Relaxed structures: amorphous SiO2/HfO2 with an oxide layer of 75% Gd and 25% La

Each slab has the added oxide between SiO2 below and HfO2 above. Learned potentials melted, quenched and relaxed it. DFT then relaxed only its middle, for up to 12 steps.

A slab (Gd6Hf24La2O108Si24), relaxed in r2SCAN:
164
Lattice="10.5 0 0 0 10.5 0 0 0 29" pbc="T T F"
O 7.549 8.555 5.189
O 10.416 8.448 5.326
O 9.002 6.321 5.37
O 5.518 10.246 5.533
O 6.22 2.295 5.721
Si 8.935 7.883 5.73
O 3.552 1.296 5.831
O 8.865 1.651 5.914
O 2.268 9.375 5.942
O 2.024 6.709 5.983
O 0.997 1.225 6.059
O 0.493 4.634 6.129
Si 5.123 1.172 6.211
O 8.237 4.099 6.18
Si 1.264 8.144 6.23
Si 6.49 9.203 6.268
Si 7.66 2.62 6.433
Si 9.44 5.14 6.399
Si 2.34 0.419 6.465
Si 1.809 5.321 6.849
Si 10.136 1.412 6.884
O 5.609 8.139 7.124
O 3.163 4.462 7.152
O 8.773 8.165 7.339
O 7.305 10.165 7.316
O 9.89 0.076 7.762
O 5.156 1.197 7.849
O 0.75 8.021 7.779
O 10.246 2.674 7.913
O 9.471 5.821 7.876
O 7.465 2.416 8.037
Si 8.641 9.618 8.041
O 2.434 0.303 8.075
O 1.423 5.681 8.402
O 5.323 3.706 8.549
Si 4.047 4.688 8.544
O 4.529 6.225 8.555
Si 0.167 6.698 8.575
Si 5.025 7.752 8.6
Si 6.013 2.256 8.746
O 3.753 8.69 9.016
Si 9.168 2.701 9.166
Si 2.973 10.063 9.427
O 6.166 8.188 9.643
O 8.53 9.134 9.582
O 9.199 4.097 9.857
O 9.067 1.424 10.067
O 3.469 4.477 10.054
O 10.097 6.642 10.111
O 6.369 2.033 10.242
O 1.541 9.85 10.178
O 3.967 0.398 10.332
Si 7.287 8.816 10.614
Si 9.47 5.328 10.913
O 7.335 10.267 11.367
Si 8.696 0.735 11.554
Si 3.878 4.797 11.626
O 8.026 5.505 11.589
O 5.321 5.634 11.716
Si 1.155 10.229 11.706
O 10.016 10.319 11.84
O 7.114 7.816 11.887
La 5.095 1.318 11.99
O 0.095 4.838 11.952
O 2.623 5.687 12.196
O 1.839 1.047 12.308
Si 6.746 6.236 12.306
O 3.892 3.408 12.455
O 1.8 8.968 12.5
O 8.313 1.807 12.648
Si 1.225 5.432 12.977
O 0.622 6.852 13.529
O 5.802 0.241 13.885
Gd 2.302 2.385 13.897
O 6.801 6.303 13.901
Si 1.609 8.178 13.869
O 1.383 4.425 14.225
O 2.917 7.572 14.528
Gd 7.393 1.61 14.646
La 6.514 8.775 14.773
O 0.672 8.985 14.893
O 6.023 3.372 14.976
O 8.348 9.987 15.002
O 0.594 2.077 15.295
O 3.716 1.707 15.47
Gd 10.04 7.162 15.739
O 9.383 4.972 15.877
Gd 7.013 5.269 15.993
O 4.529 5.544 15.973
Gd 10.28 0.15 16.132
Hf 0.478 3.827 16.208
Hf 4.488 3.479 16.319
O 7.949 7.443 16.292
O 4.427 8.887 16.314
O 8.614 1.735 16.464
Hf 3.422 7.071 16.465
O 2.455 3.903 16.849
O 1.402 6.478 16.887
Hf 3.968 0.263 16.95
O 1.901 0.011 17.183
O 5.935 0.569 17.447
O 6.049 3.878 17.47
O 10.096 8.279 17.688
O 6.357 6.584 17.923
O 0.322 3.405 18.135
Hf 8.11 1.148 18.22
O 4.053 2.358 18.153
Hf 8.036 7.725 18.29
O 10.029 0.509 18.46
O 3.467 7.073 18.48
O 7.671 9.659 18.523
Hf 0.851 6.918 18.825
O 7.959 2.968 18.93
Hf 2.373 3.45 18.867
O 3.799 10.149 18.909
O 9.375 6.285 18.966
Hf 1.357 10.409 19.069
Hf 5.782 3.253 19.311
O 4.094 4.559 19.418
Hf 5.696 10.061 19.375
Hf 5.099 6.396 19.451
Gd 9.467 4.216 19.731
O 1.801 1.678 19.849
O 1.362 5.085 19.799
O 1.4 8.53 19.848
O 6.474 1.337 19.924
O 6.312 8.197 19.913
O 6.624 4.976 19.999
O 0.105 3.22 21.541
O 0.106 6.712 21.541
O 0.109 10.211 21.541
O 5.358 10.213 21.549
O 5.353 3.216 21.551
O 5.354 6.713 21.551
O 2.633 3.208 21.743
O 7.88 3.212 21.746
O 2.633 6.708 21.745
O 7.882 6.711 21.747
O 2.636 10.208 21.74
O 7.883 10.211 21.742
Hf 1.523 1.457 22.025
Hf 6.77 1.46 22.035
Hf 1.52 4.958 22.028
Hf 6.768 4.962 22.036
Hf 1.523 8.457 22.026
Hf 6.771 8.461 22.034
Hf 4.104 3.207 23.135
Hf 9.358 3.211 23.129
Hf 4.105 6.707 23.135
Hf 9.359 6.709 23.13
Hf 4.105 10.207 23.132
Hf 9.359 10.209 23.127
O 0.153 1.463 23.495
O 5.401 1.461 23.506
O 0.152 4.963 23.502
O 5.399 4.962 23.509
O 0.153 8.459 23.497
O 5.401 8.46 23.506
O 2.959 1.456 23.556
O 8.214 1.46 23.556
O 2.958 4.955 23.558
O 8.211 4.961 23.559
O 2.959 8.459 23.557
O 8.213 8.462 23.557

A slab (Gd6Hf24La2O108Si24), relaxed in r2SCAN:
164
Lattice="10.5 0 0 0 10.5 0 0 0 29" pbc="T T F"
O 5.884 4.93 5.075
O 6.747 2.186 5.161
O 7.482 9.965 5.228
O 4.007 6.961 5.36
O 6.456 7.503 5.373
O 4.28 2.982 5.524
O 2.395 1.121 5.643
O 2.08 8.963 5.568
Si 5.82 3.424 5.731
O 1.711 3.65 5.728
O 1.597 6.34 5.697
Si 5.43 6.338 5.803
Si 7.099 0.85 6.028
Si 2.645 7.499 6.049
Si 7.484 8.54 6.039
O 9.919 5.189 6.147
O 8.898 7.745 6.086
Si 2.865 2.581 6.164
Si 1.023 4.974 6.339
Si 1.762 10.338 6.398
O 0.201 0.15 6.728
O 5.765 0.5 6.928
O 8.332 1.097 7.048
Si 9.241 6.435 6.976
O 6.34 3.605 7.272
O 5.428 6.012 7.418
O 7.07 8.876 7.587
O 7.943 5.783 7.668
O 2.886 7.628 7.654
O 3.097 2.569 7.764
O 2.472 10.2 7.842
Si 9.657 0.679 7.858
O 1.308 4.886 7.941
Si 6.574 5.019 8.055
O 10.321 6.966 8.097
Si 6.027 9.979 8.178
Si 3.154 8.936 8.576
O 10.076 2.051 8.652
O 4.735 9.194 8.706
O 9.394 10.007 8.91
Si 0.565 5.848 9.052
Si 3.12 2.169 9.267
O 6.6 0.399 9.357
O 6.338 4.847 9.631
O 9.937 5.016 9.86
O 4.349 1.589 9.979
Si 0.252 1.977 10.129
O 1.82 2.542 10.069
O 1.6 6.431 10.137
O 2.58 8.807 10.067
Si 9.778 9.826 10.49
O 0.514 0.476 10.646
Si 5.916 1.126 10.638
O 0.021 8.403 10.61
O 6.617 2.567 10.841
Si 1.52 7.876 10.895
Si 6.525 4.158 11.115
O 9.865 2.788 11.159
Si 9.553 4.378 11.303
O 8.655 10.142 11.521
O 8 4.64 11.651
O 5.721 0.19 11.851
O 5.332 4.545 12.126
O 0.027 4.884 12.475
O 1.812 7.918 12.467
O 2.696 4.185 12.63
O 4.374 2.268 13.035
La 2.324 1.015 13.117
Si 4.243 3.862 13.215
Si 1.263 4.242 13.428
O 9.856 7.829 13.52
Si 0.843 8.407 13.734
O 0.631 10.039 13.713
Gd 8.843 10.035 13.723
O 0.818 2.786 13.943
Gd 5.43 0.444 14.034
O 3.601 9.865 13.998
O 6.928 9.497 14.455
O 1.274 5.334 14.581
O 4.367 4.324 14.747
La 9.144 5.922 14.793
O 8.645 1.43 14.937
O 7.465 4.288 15.033
O 7.207 7.015 15.188
O 1.47 8.086 15.188
O 2.522 1.249 15.409
O 5.662 1.733 15.85
O 3.894 7.002 15.924
Gd 0.326 1.577 16.045
Hf 7.423 2.645 16.035
O 9.163 9.05 16.028
Gd 5.722 5.688 16.091
Gd 3.129 9.406 16.114
Hf 2.132 6.183 16.2
Hf 7.18 8.726 16.255
O 10.47 6.45 16.63
Gd 3.745 2.612 16.718
O 5.3 9.497 16.735
O 2.596 4.597 17.237
O 1.051 10.146 17.203
O 9.014 2.791 17.257
Hf 0.06 8.336 17.261
O 6.256 3.885 17.503
O 1.58 2.225 17.704
O 6.793 7.301 17.671
O 2.048 7.611 17.756
O 7.372 10.482 17.915
O 3.606 0.432 18.214
Hf 5.396 10.141 18.594
O 9.624 8.798 18.916
Hf 1.682 0.476 19.04
O 4.014 3.146 18.955
O 0.022 4.266 18.998
Hf 1.949 3.824 19.084
Hf 9.117 3.029 19.187
O 4.707 5.895 19.22
O 4.633 8.467 19.241
O 9.946 1.218 19.259
Hf 5.705 3.942 19.445
Hf 6.264 7.124 19.535
Hf 2.958 7.336 19.519
Hf 8.564 10.273 19.48
O 7.202 2.347 19.867
O 7.168 5.398 20.008
O 2.139 5.615 20.031
O 2.035 9.122 19.961
O 6.983 9.092 20.031
O 1.925 2.075 20.122
O 5.743 7.284 21.648
O 0.494 0.297 21.651
O 5.745 0.294 21.653
O 0.49 3.784 21.661
O 5.741 3.784 21.655
O 0.492 7.283 21.651
O 3.018 0.287 21.842
O 8.268 0.291 21.849
O 3.014 7.281 21.839
O 8.265 7.289 21.846
O 3.015 3.783 21.855
O 8.266 3.788 21.858
Hf 1.898 2.034 22.141
Hf 7.15 2.038 22.143
Hf 1.898 5.532 22.14
Hf 7.15 5.537 22.137
Hf 1.902 9.035 22.128
Hf 7.153 9.039 22.136
Hf 4.484 0.284 23.232
Hf 9.738 0.288 23.236
Hf 4.486 3.782 23.238
Hf 9.734 3.787 23.244
Hf 4.483 7.282 23.227
Hf 9.734 7.287 23.233
O 0.526 2.034 23.615
O 5.774 2.036 23.612
O 0.525 5.539 23.612
O 5.774 5.536 23.604
O 0.526 9.039 23.595
O 5.774 9.035 23.6
O 3.335 2.03 23.667
O 8.586 2.037 23.672
O 3.336 5.537 23.664
O 8.584 5.542 23.666
O 3.335 9.032 23.653
O 8.587 9.038 23.664

A slab (Gd6Hf24La2O108Si24), relaxed in r2SCAN:
164
Lattice="10.5 0 0 0 10.5 0 0 0 29" pbc="T T F"
O 0.84 8.941 5.099
O 9.098 7.178 5.342
O 5.346 7.885 5.418
O 3.725 9.862 5.362
O 8.989 4.465 5.604
O 6.382 10.398 5.553
O 1.665 0.791 5.666
O 8.192 1.866 5.759
O 2.261 3.598 5.83
O 4.191 5.452 5.795
O 6.791 5.821 5.819
Si 2.143 9.735 5.803
Si 9.937 8.491 5.878
Si 5.168 9.394 5.986
O 8.937 9.77 5.968
Si 8.383 5.905 6.088
Si 5.375 6.476 6.217
Si 7.77 0.373 6.267
Si 1.586 2.216 6.428
Si 9.028 3.075 6.456
O 0.037 2.566 6.634
Si 2.922 4.879 6.622
O 1.899 6.135 6.861
O 2.336 8.826 7.164
O 10.449 7.977 7.333
Si 1.474 7.513 7.641
O 5.347 9.317 7.615
O 8.534 5.994 7.713
O 2.355 1.893 7.815
O 5.153 6.781 7.814
O 7.542 0.557 7.862
O 8.458 3.424 7.954
O 3.437 4.273 8.053
Si 5.214 8.133 8.729
Si 8.52 4.809 8.824
Si 2.932 2.97 8.868
O 1.689 7.224 9.216
Si 7.753 0.702 9.467
O 9.878 4.979 9.702
O 6.495 7.832 9.651
O 3.996 8.576 9.651
O 4.083 2.272 9.784
O 1.693 3.314 9.828
O 7.308 4.991 9.942
O 9.171 0.138 9.982
O 6.541 10.335 10.126
O 7.503 2.094 10.301
O 0.803 9.355 10.374
Si 1.369 7.872 10.67
Si 6.696 8.906 10.833
Si 10.341 10.44 11.121
Si 3.854 9.049 11.188
O 3.46 0.1 11.285
O 0.414 1.496 11.339
Si 3.941 1.651 11.29
Si 1.322 2.846 11.338
Si 10.208 5.363 11.254
O 0.44 6.797 11.433
Si 7.284 5.135 11.582
O 2.65 8.094 11.697
O 7.962 8.607 11.693
Si 6.942 2.14 11.838
O 0.566 4.156 11.889
O 5.34 8.816 11.865
O 5.379 1.686 12.009
O 2.759 2.487 12.044
O 8.799 5.531 12.036
O 6.931 3.701 12.261
O 6.304 6.043 12.505
O 10.136 9.931 12.623
O 7.739 1.363 13.004
Gd 7.069 7.915 13.479
Gd 9.908 1.041 14.088
O 0.436 2.854 14.183
O 0.867 5.467 14.593
O 4.891 3.028 14.65
Gd 6.032 4.839 14.704
Gd 6.501 1.378 14.94
O 8.528 7.194 14.911
O 7.111 9.648 14.968
La 0.432 7.522 15.134
Si 0.703 4.01 15.233
O 7.45 3.443 15.453
O 2.823 8.159 15.581
O 0.925 0.196 15.657
O 4.395 0.713 15.698
O 5.915 7.221 15.658
O 8.776 1.199 16.029
O 2.03 3.677 16.176
Hf 3.858 2.775 16.342
Hf 7.679 8.399 16.321
O 4.517 5 16.431
Hf 2.758 10.093 16.433
O 10.061 4.078 16.485
Hf 4.212 7.167 16.655
O 9.579 8.887 16.734
Hf 8.325 3.411 17.232
Hf 10.104 0.403 17.366
O 0.88 6.674 17.418
O 5.616 2.676 17.518
O 3.11 1.28 17.628
O 4.18 9.016 17.616
O 7.158 5.082 17.829
O 6.882 9.25 17.947
O 1.442 9.593 17.933
O 0.636 2.038 18.245
Gd 1.146 4.562 18.192
Gd 5.414 0.515 18.359
O 8.608 1.812 18.474
Hf 5.129 4.569 18.504
O 4.296 6.441 18.554
O 3.339 3.624 18.68
Hf 0.279 8.111 18.675
O 9.525 9.861 19.101
O 9.299 4.215 19.197
O 8.962 7.269 19.177
Hf 2.491 1.797 19.552
Hf 7.882 5.635 19.707
Hf 7.781 9.072 19.747
O 3.848 0.367 19.885
Hf 9.966 2.264 19.93
La 3.694 8.417 19.919
O 6.311 4.284 20.118
O 1.427 7.547 20.147
O 6.62 0.147 20.189
O 1.096 3.528 20.216
O 6.615 7.374 20.207
O 0.956 0.749 20.304
O 2.606 2.144 21.845
O 7.854 2.155 21.837
O 2.607 5.65 21.844
O 7.857 5.641 21.837
O 2.604 9.146 21.845
O 7.852 9.143 21.836
O 0.08 2.148 22.031
O 5.328 2.148 22.031
O 0.083 5.649 22.036
O 5.331 5.647 22.029
O 0.077 9.148 22.031
O 5.326 9.148 22.032
Hf 1.197 0.398 22.327
Hf 6.443 0.398 22.32
Hf 1.2 3.898 22.327
Hf 6.451 3.897 22.322
Hf 1.199 7.399 22.329
Hf 6.446 7.398 22.319
Hf 3.865 2.146 23.427
Hf 9.112 2.147 23.421
Hf 3.868 5.646 23.425
Hf 9.112 5.645 23.423
Hf 3.862 9.146 23.428
Hf 9.11 9.146 23.42
O 2.571 0.396 23.799
O 7.82 0.399 23.785
O 10.261 0.397 23.849
O 2.576 3.899 23.797
O 5.018 3.897 23.85
O 7.823 3.899 23.798
O 2.574 7.399 23.8
O 5.016 7.396 23.848
O 7.822 7.395 23.789
O 5.013 0.397 23.852
O 10.265 3.895 23.851
O 10.262 7.399 23.852

A slab (Gd6Hf24La2O108Si24), relaxed in r2SCAN:
164
Lattice="10.5 0 0 0 10.5 0 0 0 29" pbc="T T F"
O 9.739 0.756 5.046
O 1.187 9.284 5.176
O 9.006 8.667 5.374
O 8.738 3.546 5.473
O 8.251 6.157 5.458
Si 10.173 9.781 5.633
O 2.245 6.961 5.833
O 3.973 8.956 5.775
O 6.047 0.08 5.891
Si 9.345 2.083 5.957
O 5.645 2.652 5.983
O 3.972 4.904 5.982
O 6.487 8.022 6.044
Si 2.411 8.58 6.048
Si 8.047 7.609 6.171
Si 8.325 4.835 6.395
O 3.032 2.526 6.501
Si 5.438 9.182 6.451
O 0.265 2.458 6.623
Si 4.377 3.445 6.614
Si 6.451 1.424 6.695
O 8.058 1.578 6.817
Si 2.793 5.747 6.761
O 1.712 4.614 7.233
O 6.914 4.845 7.242
Si 1.647 2.975 7.255
O 10.213 9.863 7.254
O 9.506 5.06 7.508
O 2.159 9.079 7.584
O 8.411 7.379 7.78
O 3.34 6.514 8.074
O 5.422 9.258 8.094
O 5.941 1.275 8.228
O 4.755 3.789 8.175
O 0.404 7.352 8.177
Si 0.667 8.96 8.197
Si 9.608 6.411 8.406
Si 6.05 4.673 8.623
O 1.731 2.239 8.685
Si 5.214 0.101 9.093
O 3.625 0.391 9.181
O 5.565 6.068 9.296
Si 3.98 6.068 9.438
O 6.914 3.812 9.631
O 0.538 9.517 9.691
Si 2.739 1.616 9.791
O 9.296 6.029 9.9
O 3.629 2.786 10.339
O 5.77 0.108 10.663
O 3.37 5.755 10.808
O 1.735 0.98 10.941
O 8.895 2.362 10.903
Si 7.639 3.312 11.006
Si 1.098 9.935 11.178
Si 9.327 5.597 11.493
O 0.067 4.62 11.728
O 2.148 8.853 11.679
O 6.429 2.484 11.768
O 7.939 4.715 11.79
Si 5.845 0.961 12.11
Gd 0.192 2.478 12.154
Gd 4.186 3.514 12.248
O 10.383 10.279 12.204
O 9.251 7.007 12.265
O 4.534 1.402 12.927
La 2.982 7.066 12.851
O 2.168 3.327 13.008
O 6.812 0.144 13.195
La 8.886 8.879 13.309
O 4.569 5.159 13.692
O 4.73 7.843 14.07
O 1.375 5.493 14.262
O 0.05 3.098 14.437
Si 1.534 3.822 14.44
O 2.049 7.916 14.845
Si 6.865 0.558 14.878
O 7.45 6.997 14.915
O 7.091 2.154 15.016
Hf 5.543 6.247 15.045
O 10.023 7.317 14.987
Si 1.052 6.743 15.284
O 8.177 10.205 15.342
O 2.559 3.467 15.603
O 5.486 0.233 15.706
Gd 3.834 9.069 15.744
Gd 4.582 2.657 15.758
O 2.424 0.26 15.867
Si 8.737 6.72 15.855
Gd 8.985 2.819 16.167
O 8.934 5.14 16.18
O 5.63 4.59 16.309
O 4.717 6.966 16.705
O 1.215 6.216 16.758
O 10.293 1.273 17.237
O 8.802 7.404 17.308
Hf 1.585 0.387 17.561
Gd 8.758 9.985 17.631
O 4.234 1.891 17.724
O 7.202 1.157 17.948
O 7.707 3.639 17.917
O 0.452 9.254 17.895
O 0.062 3.918 18.031
O 6.667 9.1 17.963
O 3.642 9.644 18.007
O 3.489 4.496 18.225
Hf 5.296 5.443 18.17
Hf 5.459 0.279 18.327
Hf 8.876 5.288 18.319
Hf 1.616 5.289 18.446
O 7.156 6.127 18.867
O 1.905 1.691 19.145
O 2.174 7.046 19.225
O 10.364 6.234 19.268
O 4.983 7.006 19.43
Hf 3.735 2.852 19.503
Hf 7.324 2.545 19.558
Hf 0.108 2.633 19.613
Hf 6.874 7.993 19.557
Hf 0.301 8.144 19.566
Hf 3.565 8.397 19.607
O 9.026 1.47 19.765
O 8.837 8.867 19.808
O 5.423 1.574 19.872
O 5.431 4.108 19.858
O 1.824 4.043 20.107
O 8.888 4.072 20.092
O 1.84 9.411 20.138
O 5.381 9.446 20.079
O 0.113 2.923 21.695
O 3.638 2.924 21.697
O 7.126 2.922 21.7
O 0.128 8.174 21.693
O 3.647 8.176 21.69
O 7.138 8.173 21.695
O 0.129 0.202 21.886
O 3.633 0.203 21.884
O 7.131 0.203 21.892
O 0.13 5.449 21.893
O 3.635 5.451 21.893
O 7.131 5.452 21.899
Hf 1.88 4.343 22.177
Hf 5.383 4.338 22.186
Hf 8.877 4.337 22.183
Hf 1.882 9.593 22.17
Hf 5.384 9.588 22.174
Hf 8.879 9.588 22.176
Hf 0.125 1.675 23.278
Hf 3.63 1.674 23.278
Hf 7.128 1.675 23.285
Hf 0.134 6.927 23.279
Hf 3.638 6.929 23.278
Hf 7.136 6.929 23.285
O 1.872 2.973 23.645
O 1.889 8.227 23.642
O 1.878 0.534 23.696
O 5.375 0.528 23.701
O 8.88 0.529 23.703
O 5.377 2.971 23.663
O 8.871 2.972 23.661
O 1.884 5.787 23.702
O 5.383 5.783 23.71
O 8.887 5.781 23.707
O 5.388 8.225 23.653
O 8.884 8.224 23.656

A slab (Gd6Hf24La2O108Si24), relaxed in r2SCAN:
164
Lattice="10.5 0 0 0 10.5 0 0 0 29" pbc="T T F"
O 0.157 7.94 5.135
O 8.508 2.124 5.168
O 2.84 7.321 5.218
O 8 7.351 5.179
O 0.565 1.267 5.322
O 2.162 9.77 5.332
O 5.884 2.443 5.407
O 5.411 6.386 5.383
O 3.276 1.653 5.539
O 7.429 4.682 5.536
O 9.048 9.944 5.534
Si 1.643 8.293 5.715
Si 9.534 1 5.801
Si 7.337 3.072 5.841
Si 9.2 8.319 5.785
Si 1.981 0.748 5.948
Si 6.974 6.236 5.854
Si 3.934 6.487 6.077
O 3.195 5.057 6.302
Si 4.66 1.943 6.357
O 4.979 0.571 7.173
O 1.437 8.235 7.312
O 9.583 1.3 7.404
O 7.467 2.858 7.449
O 4.41 3.12 7.446
O 9.196 7.953 7.388
O 7.012 6.582 7.456
O 4.149 7.168 7.519
O 1.915 0.639 7.593
Si 3.121 4.091 7.59
O 1.792 3.168 7.722
O 7.395 0.229 8.019
Si 8.22 1.629 8.207
Si 5.835 0.018 8.426
Si 8.152 7.243 8.416
Si 1.863 1.843 8.685
O 8.902 5.852 8.839
O 3.252 4.949 8.926
O 5.415 9.032 8.86
Si 4.532 7.678 8.956
Si 1.45 7.968 8.959
O 0.943 6.396 9.33
O 3.181 1.968 9.642
O 3.06 7.967 9.595
O 5.602 1.087 9.66
O 0.652 1.772 9.748
O 8.574 2.13 9.707
O 7.767 8.042 9.729
O 5.206 6.472 9.806
Si 10.085 5.71 9.912
O 0.822 8.828 10.11
Si 4.215 5.192 10.192
O 5.144 3.809 10.276
O 10.28 4.163 10.301
Si 4.622 2.202 10.352
Si 9.955 2.579 10.466
O 9.472 6.531 11.207
Si 8.29 7.662 11.223
O 3.42 5.554 11.508
O 8.864 9.02 11.826
O 4.681 2.049 11.943
Gd 2.298 7.57 11.907
O 9.759 2.279 12.046
O 6.981 7.192 12.081
La 6.296 4.087 12.829
O 4.452 7.697 12.919
O 0.7 8.59 13.132
O 7.344 2.019 13.211
Si 6.039 7.949 13.203
Si 9.697 9.142 13.191
Si 8.943 1.779 13.362
O 6.405 9.469 13.43
Gd 4.993 0.588 13.509
O 9.407 0.205 13.646
O 8.196 5.13 13.632
O 2.212 6.388 13.9
O 3.035 10.421 13.947
O 9.028 8.228 14.408
O 4.729 4.458 14.47
Hf 4.019 6.4 14.623
O 6.208 7.021 14.587
O 9.395 2.457 14.792
Hf 8.094 6.306 15.106
Gd 0.948 7.578 15.298
O 4.684 0.987 15.695
O 3.319 8.18 15.676
O 0.738 9.715 15.82
Hf 2.609 10.384 15.837
La 8.918 10.172 16.114
O 7.623 4.801 16.266
O 7.003 1.902 16.416
Hf 8.573 3.115 16.453
O 9.666 6.75 16.461
O 2.025 1.698 16.563
O 3.921 5.859 16.564
Gd 4.169 3.654 16.707
Si 5.769 0.949 16.895
O 6.401 10.047 17.345
O 9.513 1.449 17.591
O 1.535 7.385 17.615
Hf 3.59 7.549 17.654
O 9.909 3.888 17.779
O 3.087 9.639 17.84
Hf 0.902 2.372 18.034
O 2.336 3.868 18
O 4.91 1.682 18.081
O 9.314 9.12 18.062
O 5.735 4.2 18.294
O 5.558 7.789 18.328
Hf 10.164 7.327 18.375
O 8.475 6.207 19.064
O 1.052 0.847 19.325
O 3.672 6.245 19.324
Hf 5.958 9.556 19.377
Gd 6.151 6.035 19.476
Gd 9.166 0.128 19.613
O 6.956 0.904 19.593
Hf 5.839 2.673 19.584
O 0.553 5.88 19.605
Hf 2.189 9.793 19.648
Hf 9.444 4.58 19.652
Hf 2.345 4.876 19.699
O 0.624 3.38 20.103
O 7.649 3.575 20.124
O 0.608 8.696 20.051
O 4.037 3.383 20.219
O 7.523 8.748 20.16
O 4.09 9.089 20.17
O 2.344 4.763 21.773
O 5.841 4.77 21.77
O 9.342 4.764 21.768
O 2.345 10.012 21.772
O 5.842 10.019 21.768
O 9.339 10.015 21.769
O 2.341 2.234 21.964
O 5.841 2.242 21.962
O 9.342 2.237 21.964
O 2.341 7.484 21.966
O 5.841 7.492 21.969
O 9.342 7.487 21.959
Hf 0.593 3.351 22.254
Hf 4.091 3.355 22.254
Hf 7.592 3.356 22.251
Hf 0.592 8.601 22.251
Hf 4.09 8.604 22.256
Hf 7.592 8.606 22.252
Hf 2.341 0.765 23.356
Hf 5.841 0.769 23.352
Hf 9.34 0.766 23.354
Hf 2.341 6.015 23.357
Hf 5.841 6.018 23.357
Hf 9.341 6.017 23.351
O 0.591 4.721 23.725
O 4.093 4.723 23.728
O 7.592 4.723 23.725
O 0.59 9.971 23.723
O 4.093 9.973 23.729
O 7.592 9.973 23.727
O 0.591 1.913 23.783
O 4.091 1.914 23.78
O 7.59 1.916 23.777
O 0.589 7.164 23.78
O 4.089 7.164 23.784
O 7.594 7.166 23.779

A slab (Gd6Hf24La2O108Si24), relaxed in r2SCAN:
164
Lattice="10.5 0 0 0 10.5 0 0 0 30" pbc="T T F"
O 2.934 7.616 5.384
O 2.021 5.082 5.537
O 2.283 10.496 5.752
O 10.009 3.853 5.903
O 4.697 5.555 5.942
Si 3.159 6.142 6.067
O 1.854 2.555 6.157
O 7.084 4.106 6.158
Si 1.091 3.98 6.335
Si 2.674 8.983 6.266
O 6.705 0.15 6.516
Si 2.622 1.268 6.736
O 4.266 1.364 6.723
Si 8.585 3.684 6.749
O 9.384 10.019 6.712
Si 6.032 5.204 6.832
O 4.204 9.258 6.843
Si 5.177 0.056 7.122
O 8.49 2.088 7.093
O 6.965 6.523 7.085
O 1.292 8.655 7.097
Si 8.154 0.487 7.243
O 9.471 7.399 7.316
Si 10.236 8.835 7.508
O 2.877 6.383 7.655
O 1.141 4.42 7.902
O 8.774 4.814 7.929
Si 8.352 6.4 7.948
O 2.164 1.002 8.295
O 5.543 4.683 8.305
Si 2.068 5.465 8.718
O 5.476 10.496 8.685
O 8.065 0.122 8.822
O 10.206 9.215 9.089
O 4.034 2.601 9.221
Si 4.626 4.096 9.523
O 8.163 6.747 9.519
O 1.021 6.269 9.634
Si 2.887 1.538 9.661
O 3.221 4.924 9.698
Si 9.106 10.126 9.957
Si 5.151 10.301 10.247
O 3.631 0.31 10.416
O 1.829 2.033 10.773
O 5.516 4.175 10.816
O 4.937 8.713 10.805
Si 8.494 7.406 10.944
O 8.227 9.02 10.86
O 9.468 0.797 10.953
Si 1.044 6.799 11.148
O 2.257 7.908 11.242
O 6.267 0.363 11.262
O 10.033 7.301 11.429
Si 3.801 7.991 11.747
O 7.47 7.006 12.124
O 8.357 4.076 12.206
Gd 8.027 1.873 12.281
O 1.296 5.741 12.347
O 4.363 6.623 12.347
Si 2.093 1.87 12.385
Gd 6.306 5.034 12.537
O 3.69 2.151 12.586
Gd 6.623 9.112 12.715
O 1.824 0.329 12.935
O 1.256 2.943 13.185
O 6.187 2.853 13.213
O 3.705 8.909 13.156
Gd 10.19 4.345 13.339
Si 4.908 1.996 13.618
O 5.337 0.457 13.86
Si 2.477 9.739 13.925
O 8.025 10.19 13.941
O 9.244 2.327 14.131
La 2.568 6.411 14.14
O 1.501 8.542 14.506
O 5.022 5.327 14.702
O 7.068 7.908 15.035
O 4.386 2.656 15.058
O 0.427 5.411 15.221
O 2.99 10.361 15.341
Si 9.826 1.756 15.487
Hf 8.632 9.079 15.5
O 10.152 0.169 15.593
Si 4.324 4.156 15.614
O 2.79 4.659 15.755
O 7.445 4.424 16.029
La 5.368 10.143 15.977
O 0.522 2.634 16.119
Gd 6.18 6.404 16.453
O 8.605 1.899 16.637
Gd 1.275 9.613 16.661
Si 7.379 3.058 16.834
Hf 1.077 4.406 16.777
O 4.518 8.048 16.758
O 9.986 8.199 16.8
O 6.131 2.013 16.991
O 4.897 4.464 17.105
O 7.732 9.407 17.244
O 4.391 0.032 18.012
O 2.432 3.653 18.349
O 0.268 5.614 18.272
O 7.82 3.384 18.39
O 2.75 6.581 18.485
O 10.082 10.36 18.544
Hf 9.033 8.477 18.601
Hf 3.913 8.487 18.66
Hf 5.36 1.515 18.848
Hf 8.918 1.501 18.833
O 10.288 3.064 18.783
O 5.383 6.502 18.764
O 8.087 6.621 18.824
O 2.115 9.509 18.753
Hf 4.058 4.944 18.88
Hf 9.111 4.823 19.143
O 7.129 0.837 19.455
O 5.218 3.421 19.644
O 5.53 8.955 19.764
O 0.179 8.141 19.901
Hf 1.377 3.254 20.069
Hf 1.467 6.597 20.062
Hf 6.505 7.224 20.284
Hf 0.886 10.173 20.292
O 7.944 8.781 20.449
O 2.046 1.391 20.451
O 2.739 4.827 20.486
O 9.832 1.257 20.61
O 3.163 7.874 20.579
O 4.791 1.041 20.71
O 8 4.229 20.748
O 0.02 4.909 20.696
O 5.33 5.457 21.408
Hf 6.235 10.19 21.368
Hf 6.211 3.486 21.503
O 7.73 6.59 21.842
O 7.108 1.745 21.939
O 5.692 8.084 22.048
O 2.165 9.893 22.047
O 1.8 3.248 22.172
O 2.019 6.508 22.187
O 10.176 9.868 22.17
Hf 3.377 1.256 22.309
Hf 9.015 4.936 22.426
O 10.062 6.726 22.424
Hf 8.982 1.114 22.461
O 4.425 3.075 22.461
Hf 3.319 4.869 22.486
Hf 3.608 8.293 22.495
O 9.671 3.032 22.666
O 4.604 10.217 22.733
Hf 8.678 8.236 22.832
O 7.675 10.029 22.829
O 7.106 4.449 23.206
Hf 6.233 6.313 23.285
O 4.238 6.46 23.547
Hf 0.984 9.966 23.759
Hf 0.808 3.081 23.866
Hf 0.922 6.619 23.885
O 2.196 1.298 23.972
O 2.277 8.344 24.125
O 10.192 1.116 24.153
O 2.188 4.724 24.195
O 10.212 4.907 24.206
O 7.508 7.439 24.237
O 10.25 8.376 24.31
